Relaxed point defects in ZrGa3 (I4/mmm)

Each is one defect in a periodic cell, named by the atoms that it adds and removes. Nearby atoms may have rearranged, and its site needn't be the most stable one. Unless it was free, the lattice is the bulk crystal's, which may come from another functional.

One interstitial H atom (Ga12HZr4), relaxed in PBE with the lattice free:
17
Lattice="4.0158 4.0158 0 4.0123 -4.0123 0 -10.0306 10.0306 -8.7927" pbc="T T T"
Zr -5.963 6.013 -6.733
Zr -1.949 6.015 -6.718
Ga -3.957 4.007 -6.561
Ga -3.955 8.021 -6.597
H -1.951 2.001 -4.776
Ga -1.947 4.082 -4.371
Ga -3.882 6.017 -4.371
Ga -0.016 6.012 -4.371
Ga -1.952 7.948 -4.371
Zr 0.055 -0.005 -2.134
Ga -1.951 2.001 -2.111
Zr 0.057 4.009 -2.127
Ga 2.063 2.003 -2.032
Ga 4.061 -2.009 -0.009
Ga 2.064 -0.012 -0.009
Ga 6.074 0.005 -0.009
Ga 4.078 2.002 -0.009
